Relaxed structures: amorphous AlBN2 on GaN

The learned potential PET-MAD made the insulator by melting and quenching. DFT then relaxed each cell, the stacks only partly.

A periodic stack with two interfaces, and hydrogen caps where the channel is cut (Al40B40Ga120H18N206), relaxed in r2SCAN:
424
Lattice="9.5674 5.5237 0 -9.5674 5.5237 0 0 0 48.0397" pbc="T T T"
Ga 4.743 2.76 -0.004
Ga -1.566 8.267 0.031
Ga -1.606 2.765 0.062
Ga -3.171 5.498 0.093
Ga -0.002 0.01 0.245
N 7.925 4.637 0.549
N 0.037 1.869 0.605
N 3.135 1.861 0.643
N -4.819 4.628 0.648
N 1.707 4.694 0.563
N -3.19 7.362 0.626
N 3.261 7.367 0.551
N 1.591 10.102 0.6
N -1.53 4.613 0.701
N 0.03 7.358 0.696
N 6.353 7.373 0.663
N 4.83 4.536 0.793
Ga 1.618 4.62 2.544
Ga 3.205 7.358 2.542
Ga 3.182 1.848 2.57
Ga 0.011 1.865 2.603
Ga -4.793 4.601 2.587
Ga -1.581 4.612 2.619
Ga 7.944 4.603 2.592
Ga -3.199 7.368 2.584
Ga 0.008 7.357 2.603
Ga 6.365 7.364 2.592
Ga 1.613 10.113 2.596
Ga 4.78 4.593 2.654
N 0 0 3.237
N -4.784 2.762 3.237
N -1.595 2.762 3.237
N 1.595 2.762 3.237
N 4.784 2.762 3.237
N -6.378 5.524 3.237
N -3.189 5.524 3.237
N 0 5.524 3.237
N 3.189 5.524 3.237
N 6.378 5.524 3.237
N -1.595 8.286 3.237
N 1.595 8.286 3.237
Ga 0 0 5.194
Ga -4.784 2.762 5.194
Ga -1.595 2.762 5.194
Ga 1.595 2.762 5.194
Ga 4.784 2.762 5.194
Ga -6.378 5.524 5.194
Ga -3.189 5.524 5.194
Ga 0 5.524 5.194
Ga 3.189 5.524 5.194
Ga 6.378 5.524 5.194
Ga -1.595 8.286 5.194
Ga 1.595 8.286 5.194
N -3.189 1.841 5.835
N 0 1.841 5.835
N 3.189 1.841 5.835
N -7.973 4.603 5.835
N -4.784 4.603 5.835
N -1.595 4.603 5.835
N 1.595 4.603 5.835
N 4.784 4.603 5.835
N 7.973 4.603 5.835
N -3.189 7.365 5.835
N 0 7.365 5.835
N 3.189 7.365 5.835
Ga -3.189 1.841 7.792
Ga 0 1.841 7.792
Ga 3.189 1.841 7.792
Ga -7.973 4.603 7.792
Ga -4.784 4.603 7.792
Ga -1.595 4.603 7.792
Ga 1.595 4.603 7.792
Ga 4.784 4.603 7.792
Ga 7.973 4.603 7.792
Ga -3.189 7.365 7.792
Ga 0 7.365 7.792
Ga 3.189 7.365 7.792
N 0 0 8.432
N -4.784 2.762 8.432
N -1.595 2.762 8.432
N 1.595 2.762 8.432
N 4.784 2.762 8.432
N -6.378 5.524 8.432
N -3.189 5.524 8.432
N 0 5.524 8.432
N 3.189 5.524 8.432
N 6.378 5.524 8.432
N -1.595 8.286 8.432
N 1.595 8.286 8.432
Ga 0 0 10.389
Ga -4.784 2.762 10.389
Ga -1.595 2.762 10.389
Ga 1.595 2.762 10.389
Ga 4.784 2.762 10.389
Ga -6.378 5.524 10.389
Ga -3.189 5.524 10.389
Ga 0 5.524 10.389
Ga 3.189 5.524 10.389
Ga 6.378 5.524 10.389
Ga -1.595 8.286 10.389
Ga 1.595 8.286 10.389
N -3.189 1.841 11.029
N 0 1.841 11.029
N 3.189 1.841 11.029
N -7.973 4.603 11.029
N -4.784 4.603 11.029
N -1.595 4.603 11.029
N 1.595 4.603 11.029
N 4.784 4.603 11.029
N 7.973 4.603 11.029
N -3.189 7.365 11.029
N 0 7.365 11.029
N 3.189 7.365 11.029
H -3.189 1.841 12.049
H 0 1.841 12.049
H 3.189 1.841 12.049
H -7.973 4.603 12.049
H -1.595 4.603 12.049
H 4.784 4.603 12.049
H -3.189 7.365 12.049
H 0 7.365 12.049
H 3.189 7.365 12.049
H -3.189 1.841 16.009
H 0 1.841 16.009
H 3.189 1.841 16.009
H -7.973 4.603 16.009
H -1.595 4.603 16.009
H 4.784 4.603 16.009
H -3.189 7.365 16.009
H 0 7.365 16.009
H 3.189 7.365 16.009
N -3.189 1.841 17.029
N 0 1.841 17.029
N 3.189 1.841 17.029
N -7.973 4.603 17.029
N -4.784 4.603 17.029
N -1.595 4.603 17.029
N 1.595 4.603 17.029
N 4.784 4.603 17.029
N 7.973 4.603 17.029
N -3.189 7.365 17.029
N 0 7.365 17.029
N 3.189 7.365 17.029
Ga 0 0 17.669
Ga -4.784 2.762 17.669
Ga -1.595 2.762 17.669
Ga 1.595 2.762 17.669
Ga 4.784 2.762 17.669
Ga -6.378 5.524 17.669
Ga -3.189 5.524 17.669
Ga 0 5.524 17.669
Ga 3.189 5.524 17.669
Ga 6.378 5.524 17.669
Ga -1.595 8.286 17.669
Ga 1.595 8.286 17.669
N 0 0 19.626
N -4.784 2.762 19.626
N -1.595 2.762 19.626
N 1.595 2.762 19.626
N 4.784 2.762 19.626
N -6.378 5.524 19.626
N -3.189 5.524 19.626
N 0 5.524 19.626
N 3.189 5.524 19.626
N 6.378 5.524 19.626
N -1.595 8.286 19.626
N 1.595 8.286 19.626
Ga -3.189 1.841 20.266
Ga 0 1.841 20.266
Ga 3.189 1.841 20.266
Ga -7.973 4.603 20.266
Ga -4.784 4.603 20.266
Ga -1.595 4.603 20.266
Ga 1.595 4.603 20.266
Ga 4.784 4.603 20.266
Ga 7.973 4.603 20.266
Ga -3.189 7.365 20.266
Ga 0 7.365 20.266
Ga 3.189 7.365 20.266
N -3.189 1.841 22.223
N 0 1.841 22.223
N 3.189 1.841 22.223
N -7.973 4.603 22.223
N -4.784 4.603 22.223
N -1.595 4.603 22.223
N 1.595 4.603 22.223
N 4.784 4.603 22.223
N 7.973 4.603 22.223
N -3.189 7.365 22.223
N 0 7.365 22.223
N 3.189 7.365 22.223
Ga 0 0 22.863
Ga -4.784 2.762 22.863
Ga -1.595 2.762 22.863
Ga 1.595 2.762 22.863
Ga 4.784 2.762 22.863
Ga -6.378 5.524 22.863
Ga -3.189 5.524 22.863
Ga 0 5.524 22.863
Ga 3.189 5.524 22.863
Ga 6.378 5.524 22.863
Ga -1.595 8.286 22.863
Ga 1.595 8.286 22.863
N 0 0 24.82
N -4.784 2.762 24.82
N -1.595 2.762 24.82
N 1.595 2.762 24.82
N 4.784 2.762 24.82
N -6.378 5.524 24.82
N -3.189 5.524 24.82
N 0 5.524 24.82
N 3.189 5.524 24.82
N 6.378 5.524 24.82
N -1.595 8.286 24.82
N 1.595 8.286 24.82
Ga -4.799 4.605 25.426
Ga -1.598 4.603 25.439
Ga 3.191 7.363 25.424
Ga 6.381 7.362 25.45
Ga 3.193 1.847 25.508
Ga -0.002 1.852 25.513
Ga -7.975 4.611 25.463
Ga 1.593 4.598 25.489
Ga 4.801 4.597 25.484
Ga -3.188 7.366 25.459
Ga -0.016 7.359 25.478
Ga -1.597 10.12 25.465
N -4.869 4.596 27.332
N -1.621 4.606 27.346
N 4.843 4.579 27.447
N -3.193 7.342 27.394
N -0.038 7.335 27.448
N 3.181 7.346 27.357
N 6.357 7.357 27.375
N -1.594 10.084 27.39
N 1.559 10.137 27.419
N -0.021 1.873 27.523
N 3.195 1.862 27.501
N 1.603 4.6 27.466
Ga 4.76 8.285 27.938
Ga -3.229 5.504 27.99
Ga 3.251 5.517 28.014
Ga 1.581 8.262 27.964
Ga -1.678 2.793 28.094
Ga -6.414 5.525 28.086
Ga -0.062 5.474 28.058
Ga 6.456 5.525 28.111
Ga 9.504 5.507 28.069
Ga -1.65 8.248 28.137
Ga -4.708 8.261 28.134
Ga 1.595 2.786 28.213
N -3.656 5.226 29.785
N -2.144 3.298 29.895
N 1.62 8.181 29.906
N -4.751 2.866 29.973
B -3.53 3.81 29.967
N -0.182 5.128 29.969
N 9.382 5.455 30.03
N 3.404 5.573 29.961
N 6.679 5.828 29.983
N -6.587 5.465 30.138
N -1.757 8.408 30.055
N 1.917 2.632 30.175
N -4.481 8.231 30.154
B -1.349 4.337 30.444
Al 3.153 9.173 30.425
Al 1.764 6.371 30.47
Al 1.381 0.86 30.638
Al 3.509 3.747 30.599
B 7.994 5.904 30.615
Al 5.042 6.564 30.595
Al -0.063 9.073 30.587
Al -4.861 6.267 30.673
B -3.034 8.663 30.681
B -0.188 5.497 31.412
B 1.731 2.922 31.681
N -1.415 4.806 31.897
N 0.791 6.254 31.991
N 8.036 6.331 32.016
N -3.045 9.245 32.083
N 2.642 3.835 32.225
N 0.895 1.785 32.341
N 0.702 9.099 32.272
N -4.436 5.771 32.359
N 4.828 6.376 32.461
B -0.661 1.778 32.596
Al 6.533 5.541 32.823
Al -2.665 6.06 32.806
B -2.386 8.554 33.041
B -1.822 3.917 33.132
B -4.249 4.524 33.06
B 1.196 9.949 33.126
N -5.258 3.418 33.223
Al 1.109 7.466 33.236
B 4.09 7.485 33.182
Al 3.414 5.099 33.314
N -1.212 2.736 33.552
N -1.758 7.5 33.596
N -2.932 4.548 33.829
N 2.843 6.902 33.796
Al 1.457 1.374 34.168
N -7.808 5.034 34.172
N 6.585 5.071 34.578
Al -6.021 4.219 34.786
N 4.025 4.351 34.813
B -0.936 7.216 34.897
N 0.458 7.718 34.962
B 5.217 4.978 35.154
N 2.782 1.905 35.349
N -4.932 5.567 35.427
Al -1.389 2.695 35.476
B -5.742 6.6 35.485
Al 2.3 7.054 35.638
N 0.409 1.934 35.681
Al 1.025 9.385 35.705
B 6.755 5.847 35.822
N -1.552 6.427 35.838
Al -3.075 5.257 35.915
N 2.722 8.78 36.064
B -0.348 0.74 36.281
N -1.725 1.04 36.308
B 1.702 2.359 36.264
N 5.407 5.825 36.352
N -2.425 3.693 36.545
Al 3.563 4.092 36.596
N 0.282 10.606 36.735
N 3.038 5.929 37.048
B 4.473 6.568 37.17
N 2.01 3.261 37.281
B -1.742 6.759 37.253
N 4.885 3.142 37.516
N -3.189 6.468 37.504
B -3.983 7.533 37.524
Al -3.021 2.615 37.855
N 4.717 7.745 37.888
Al 3.088 8.702 37.924
B 2.107 6.189 38.205
N -0.97 7.264 38.34
Al -8.707 5.163 38.429
N 1.582 7.472 38.38
B 1.627 3.646 38.576
N -7.009 4.736 38.703
B 0.259 7.58 39.008
Al 5.455 3.896 39.123
N 1.874 5.048 39.188
N -2.065 2.096 39.419
N 6.45 5.394 39.39
B 7.625 6.111 39.375
N 0.796 3.115 39.608
N 9.085 5.616 39.625
Al -1.887 7.257 39.953
B 0.664 4.477 40.069
N 4.258 4.9 40.073
Al -0.397 1.907 40.23
N -3.374 8.223 40.214
Al -6.196 4.896 40.291
B 2.995 5.381 40.31
B 5.407 5.772 40.356
N -4.533 4.064 40.488
N -0.057 7.95 40.481
B -3.973 5.342 40.695
N -2.565 5.712 40.698
Al -3.261 2.787 40.852
N -5.102 6.407 40.933
N -0.156 5.141 40.977
Al -0.155 9.781 41.049
B -4.179 7.586 41.142
B -1.596 4.84 41.242
N -7.786 4.677 41.436
N 2.541 6.168 41.395
N 5.55 6.731 41.409
Al 0.758 6.594 41.592
N -1.98 3.67 41.958
N -0.426 1.74 42.083
N -1.295 9.911 42.467
B -0.895 3.06 42.606
N -4.054 7.885 42.616
B 2.077 9.732 42.628
Al -5.516 6.618 42.742
B 2.825 6.282 42.794
B 5.393 6.694 42.82
Al -2.726 9.083 43.107
Al 0.933 1.901 43.268
Al 8.206 5.986 43.323
B -3.508 6.795 43.542
N 1.502 6.277 43.576
N 3.969 6.748 43.589
N 2.614 1.527 43.731
N -0.046 3.479 43.777
N -4.353 5.693 43.793
N 6.483 6.613 43.751
N 2.31 9.428 43.912
N -2.228 7.161 44.149
Al 2.311 7.696 44.527
N 0.095 0.741 44.641
Al 0.899 4.796 44.676
Al -7.759 5.482 44.776
N 6.586 3.887 45.003
Al 5.271 6.847 45.076
B -2.174 8.253 45.161
Al -0.247 2.422 45.403
Al -4.827 4.929 45.355
Al 3.084 2.152 45.474
Al -1.784 6.038 45.509
B 5.376 4.115 45.785
N -4.418 3.038 45.961
N 1.471 3.088 45.989
N -0.028 5.751 46.008
B -3.008 3.569 46.095
N -6.406 5.767 46.08
B 0.138 7.239 46.065
N 1.408 7.872 46.133
N -1.813 2.809 46.232
N 4.527 3.011 46.175
N -1.243 7.875 46.24
N -3.118 5.062 46.252
N 5.063 5.503 46.371
Ga -4.755 2.819 47.945
Ga 1.627 2.882 47.899
Ga 3.447 5.512 47.926
Ga 0.053 5.517 48.02
Ga -6.404 5.574 47.97
Ga 6.25 5.558 47.996
Ga 1.623 8.237 47.974

A periodic stack with two interfaces, and hydrogen caps where the channel is cut (Al40B40Ga120H18N206), relaxed in r2SCAN:
424
Lattice="9.5674 5.5237 0 -9.5674 5.5237 0 0 0 47.7243" pbc="T T T"
Ga 1.598 2.759 0.029
Ga 6.384 5.522 0.022
Ga -6.346 5.629 -0.002
Ga 4.704 8.16 0.013
Ga -1.625 2.827 0.089
Ga -0.031 11.023 0.301
N 1.53 4.633 0.531
N -4.823 4.549 0.588
N -1.577 4.676 0.613
N -3.22 7.315 0.582
N -0.005 7.406 0.593
N -3.172 1.847 0.69
N -0.033 1.848 0.652
N 3.235 1.936 0.655
N -7.939 4.702 0.694
N 4.762 4.674 0.651
N 3.093 7.361 0.702
N -1.605 10.075 0.709
Ga 1.584 4.625 2.524
Ga -0.003 1.855 2.631
Ga 3.204 1.859 2.591
Ga -7.953 4.604 2.632
Ga -4.786 4.592 2.564
Ga -1.587 4.63 2.572
Ga 4.77 4.613 2.575
Ga -3.199 7.355 2.553
Ga 0.001 7.365 2.551
Ga 3.176 7.356 2.6
Ga 6.376 7.361 2.612
Ga -1.611 10.11 2.647
N 0 0 3.237
N -4.784 2.762 3.237
N -1.595 2.762 3.237
N 1.595 2.762 3.237
N 4.784 2.762 3.237
N -6.378 5.524 3.237
N -3.189 5.524 3.237
N 0 5.524 3.237
N 3.189 5.524 3.237
N 6.378 5.524 3.237
N -1.595 8.286 3.237
N 1.595 8.286 3.237
Ga 0 0 5.194
Ga -4.784 2.762 5.194
Ga -1.595 2.762 5.194
Ga 1.595 2.762 5.194
Ga 4.784 2.762 5.194
Ga -6.378 5.524 5.194
Ga -3.189 5.524 5.194
Ga 0 5.524 5.194
Ga 3.189 5.524 5.194
Ga 6.378 5.524 5.194
Ga -1.595 8.286 5.194
Ga 1.595 8.286 5.194
N -3.189 1.841 5.835
N 0 1.841 5.835
N 3.189 1.841 5.835
N -7.973 4.603 5.835
N -4.784 4.603 5.835
N -1.595 4.603 5.835
N 1.595 4.603 5.835
N 4.784 4.603 5.835
N 7.973 4.603 5.835
N -3.189 7.365 5.835
N 0 7.365 5.835
N 3.189 7.365 5.835
Ga -3.189 1.841 7.792
Ga 0 1.841 7.792
Ga 3.189 1.841 7.792
Ga -7.973 4.603 7.792
Ga -4.784 4.603 7.792
Ga -1.595 4.603 7.792
Ga 1.595 4.603 7.792
Ga 4.784 4.603 7.792
Ga 7.973 4.603 7.792
Ga -3.189 7.365 7.792
Ga 0 7.365 7.792
Ga 3.189 7.365 7.792
N 0 0 8.432
N -4.784 2.762 8.432
N -1.595 2.762 8.432
N 1.595 2.762 8.432
N 4.784 2.762 8.432
N -6.378 5.524 8.432
N -3.189 5.524 8.432
N 0 5.524 8.432
N 3.189 5.524 8.432
N 6.378 5.524 8.432
N -1.595 8.286 8.432
N 1.595 8.286 8.432
Ga 0 0 10.389
Ga -4.784 2.762 10.389
Ga -1.595 2.762 10.389
Ga 1.595 2.762 10.389
Ga 4.784 2.762 10.389
Ga -6.378 5.524 10.389
Ga -3.189 5.524 10.389
Ga 0 5.524 10.389
Ga 3.189 5.524 10.389
Ga 6.378 5.524 10.389
Ga -1.595 8.286 10.389
Ga 1.595 8.286 10.389
N -3.189 1.841 11.029
N 0 1.841 11.029
N 3.189 1.841 11.029
N -7.973 4.603 11.029
N -4.784 4.603 11.029
N -1.595 4.603 11.029
N 1.595 4.603 11.029
N 4.784 4.603 11.029
N 7.973 4.603 11.029
N -3.189 7.365 11.029
N 0 7.365 11.029
N 3.189 7.365 11.029
H -3.189 1.841 12.049
H 0 1.841 12.049
H 3.189 1.841 12.049
H -7.973 4.603 12.049
H -1.595 4.603 12.049
H 4.784 4.603 12.049
H -3.189 7.365 12.049
H 0 7.365 12.049
H 3.189 7.365 12.049
H -3.189 1.841 16.009
H 0 1.841 16.009
H 3.189 1.841 16.009
H -7.973 4.603 16.009
H -1.595 4.603 16.009
H 4.784 4.603 16.009
H -3.189 7.365 16.009
H 0 7.365 16.009
H 3.189 7.365 16.009
N -3.189 1.841 17.029
N 0 1.841 17.029
N 3.189 1.841 17.029
N -7.973 4.603 17.029
N -4.784 4.603 17.029
N -1.595 4.603 17.029
N 1.595 4.603 17.029
N 4.784 4.603 17.029
N 7.973 4.603 17.029
N -3.189 7.365 17.029
N 0 7.365 17.029
N 3.189 7.365 17.029
Ga 0 0 17.669
Ga -4.784 2.762 17.669
Ga -1.595 2.762 17.669
Ga 1.595 2.762 17.669
Ga 4.784 2.762 17.669
Ga -6.378 5.524 17.669
Ga -3.189 5.524 17.669
Ga 0 5.524 17.669
Ga 3.189 5.524 17.669
Ga 6.378 5.524 17.669
Ga -1.595 8.286 17.669
Ga 1.595 8.286 17.669
N 0 0 19.626
N -4.784 2.762 19.626
N -1.595 2.762 19.626
N 1.595 2.762 19.626
N 4.784 2.762 19.626
N -6.378 5.524 19.626
N -3.189 5.524 19.626
N 0 5.524 19.626
N 3.189 5.524 19.626
N 6.378 5.524 19.626
N -1.595 8.286 19.626
N 1.595 8.286 19.626
Ga -3.189 1.841 20.266
Ga 0 1.841 20.266
Ga 3.189 1.841 20.266
Ga -7.973 4.603 20.266
Ga -4.784 4.603 20.266
Ga -1.595 4.603 20.266
Ga 1.595 4.603 20.266
Ga 4.784 4.603 20.266
Ga 7.973 4.603 20.266
Ga -3.189 7.365 20.266
Ga 0 7.365 20.266
Ga 3.189 7.365 20.266
N -3.189 1.841 22.223
N 0 1.841 22.223
N 3.189 1.841 22.223
N -7.973 4.603 22.223
N -4.784 4.603 22.223
N -1.595 4.603 22.223
N 1.595 4.603 22.223
N 4.784 4.603 22.223
N 7.973 4.603 22.223
N -3.189 7.365 22.223
N 0 7.365 22.223
N 3.189 7.365 22.223
Ga 0 0 22.863
Ga -4.784 2.762 22.863
Ga -1.595 2.762 22.863
Ga 1.595 2.762 22.863
Ga 4.784 2.762 22.863
Ga -6.378 5.524 22.863
Ga -3.189 5.524 22.863
Ga 0 5.524 22.863
Ga 3.189 5.524 22.863
Ga 6.378 5.524 22.863
Ga -1.595 8.286 22.863
Ga 1.595 8.286 22.863
N 0 0 24.82
N -4.784 2.762 24.82
N -1.595 2.762 24.82
N 1.595 2.762 24.82
N 4.784 2.762 24.82
N -6.378 5.524 24.82
N -3.189 5.524 24.82
N 0 5.524 24.82
N 3.189 5.524 24.82
N 6.378 5.524 24.82
N -1.595 8.286 24.82
N 1.595 8.286 24.82
Ga 0.007 1.84 25.418
Ga 7.968 4.601 25.444
Ga -7.957 4.603 25.474
Ga -4.778 4.607 25.476
Ga -1.58 4.61 25.494
Ga 1.607 4.593 25.498
Ga 4.77 4.596 25.479
Ga -6.388 7.353 25.453
Ga -3.202 7.365 25.453
Ga 0.006 7.371 25.457
Ga 3.194 7.362 25.489
Ga 6.375 7.363 25.456
N 0.023 1.8 27.321
N -7.921 4.598 27.433
N -4.726 4.61 27.438
N 4.744 4.564 27.43
N -6.425 7.293 27.373
N 6.38 7.345 27.388
N -3.231 7.357 27.39
N 0.015 7.406 27.394
N -1.606 10.101 27.404
N 1.65 4.549 27.481
N -1.51 4.625 27.491
N 3.219 7.368 27.462
Ga -1.55 2.731 28.013
Ga 1.585 2.676 28.049
Ga 6.337 5.483 28.031
Ga -1.621 8.248 27.981
Ga 0.011 11.008 27.953
Ga -4.731 2.78 28.08
Ga -6.313 5.513 28.14
Ga -3.132 5.538 28.068
Ga 0.121 5.595 28.125
Ga -4.88 8.219 28.084
Ga 1.621 8.293 28.107
Ga 3.218 5.546 28.162
N -1.479 2.142 29.79
N 0.875 6.106 29.797
N 4.229 2.638 29.915
B -0.261 1.473 29.988
N 1.036 2.268 30
N -4.521 2.844 30.035
N 6.245 5.316 29.959
N 9.49 5.493 29.967
N -1.808 8.181 29.963
N -6.152 5.567 30.109
N -3.028 5.786 30.056
N 1.769 8.512 30.051
B -2.451 7.007 30.159
N 3.339 5.671 30.268
Al 6.459 7.156 30.44
Al -1.697 10 30.439
B 1.922 5.388 30.504
B -5.659 6.941 30.637
B 1.002 7.341 30.61
Al 4.755 4.274 30.656
Al -7.954 4.853 30.677
Al 3.433 7.752 30.802
B 1.224 3.25 30.878
Al -4.227 4.571 30.858
N 1.458 4.376 31.569
N 0.908 7.209 32.018
N -5.459 6.78 32.082
N -2.691 1.783 32.229
N 5.327 3.535 32.303
N 7.652 4.812 32.268
N -8.038 4.946 32.565
B 7.676 6.275 32.629
N 3.436 8.545 32.565
Al 0.54 5.565 32.692
N -3.774 3.969 32.757
Al -6.19 5.186 32.817
B 6.516 3.969 32.882
B -4.856 7.827 32.894
B -2.602 3.025 32.97
Al 1.559 8.517 33.178
B -4.895 2.983 33.346
B 7.954 4.864 33.749
N -1.045 0.716 33.834
N -1.496 3.261 33.888
Al -8.667 5.879 34.103
N -2.501 9.417 34.243
B -0.592 2.168 34.266
N -0.23 5.447 34.305
N -4.848 7.713 34.334
N 0.744 2.115 34.731
N -4.584 2.665 34.674
Al -3.944 4.43 34.736
B -1.377 4.605 34.663
N -5.694 5.303 34.664
N 0.673 7.852 34.716
B -5.596 6.734 35.09
B 0.094 6.581 35.18
Al 5.669 3.44 35.251
N 1.496 10.112 35.282
B -6.655 4.406 35.478
N -2.438 4.966 35.555
B 0.671 8.928 35.653
B 4.355 7.814 35.979
Al 1.747 2.708 36.182
N -6.279 7.139 36.276
N 3.345 8.852 36.35
N -0.21 6.408 36.601
N 4.735 6.653 36.758
N 5.556 4.07 36.894
N 2.154 4.435 36.868
N 0.031 8.871 36.96
Al 3.887 5.052 37.162
B -0.689 7.605 37.281
Al -2.429 5.46 37.401
N 8.084 6.129 37.5
B -5.603 6.819 37.506
Al 6.278 5.875 37.589
Al 1.067 5.758 37.739
N -4.239 6.372 37.664
Al 2.09 8.893 37.684
Al -0.914 2.281 37.797
N 0.949 2.125 37.874
Al -3.5 8.056 37.857
Al -0.327 10.341 38.088
N -1.788 7.382 38.184
N -1.834 3.804 38.343
B -7.731 6.556 38.369
N -7.907 5.069 38.462
Al 2.179 3.496 38.668
N -6.431 7.228 38.757
N 1.839 7.406 38.755
N 3.677 4.663 39.063
B 5.036 4.447 39.489
N 1.079 4.875 39.45
N 5.933 5.603 39.51
N -3.95 8.622 39.54
N -0.725 9.562 39.802
Al 2.661 6.008 39.856
Al -5.071 7.151 40.043
Al 0.649 8.158 40.038
Al -1.895 3.399 40.125
Al -2.182 8.388 40.061
Al -7.22 4.953 40.333
N -5.372 5.206 40.51
B 0.154 5.312 40.472
N 1.105 0.814 40.665
B 6.302 6.326 40.659
N -1.922 1.58 40.772
N -0.082 6.674 40.817
Al 8.929 5.623 40.888
B -4.26 4.799 41.078
B 1.688 1.807 41.255
N -0.614 4.261 41.312
N -2.982 4.452 41.417
N 1.627 9.101 41.43
N 3.101 6.405 41.556
N -5.094 7.694 41.818
N -2.53 7.794 41.81
N 2.093 2.887 41.924
N 5.672 6.438 41.998
B -1.757 4.851 42.11
B 4.278 6.525 42.349
Al -0.921 7.174 42.347
Al 0.416 3.335 42.537
B -3.789 7.571 42.457
B 0.566 9.348 42.473
Al -2.442 1.891 42.646
B 3.44 2.74 42.579
Al 2.24 7.648 42.571
N -0.278 10.511 42.614
N 0.451 8.101 43.299
N -0.601 1.876 43.373
N -1.436 5.629 43.354
B 0.112 0.532 43.481
N 3.86 7.228 43.711
B -4.915 2.996 43.913
N 3.615 3.173 43.937
N -5.64 4.197 43.912
N -3.896 7.191 43.945
N -3.381 2.903 44.042
N 0.618 4.27 44.103
B -0.305 5.323 44.346
N -8.32 5.913 44.381
B -4.745 8.279 44.599
Al -4.857 5.661 44.701
Al 2.344 4.087 44.907
Al -7.215 4.464 44.914
Al -2.316 6.601 44.929
Al -0.182 2.725 45.008
B -2.818 3.748 45.185
B 3.774 6.682 45.198
Al 0.034 8.011 45.16
B 1.98 1.196 45.333
Al 6.413 6.992 45.432
N -0.428 6.118 45.549
B 6.683 3.882 45.705
N -3.292 5.067 45.655
N 2.955 5.62 45.686
N -1.797 8.368 45.682
N 5.297 3.299 45.842
N -6.38 5.974 45.829
N 1.488 2.494 45.85
N -1.824 2.876 45.888
N 6.918 5.309 45.863
N 1.483 8.75 45.892
N 4.734 7.391 46.039
Ga -0.03 5.629 47.507
Ga 4.812 2.866 47.639
Ga 3.168 5.582 47.586
Ga -3.229 5.439 47.653
Ga -1.621 8.258 47.687
Ga 1.615 8.375 47.695
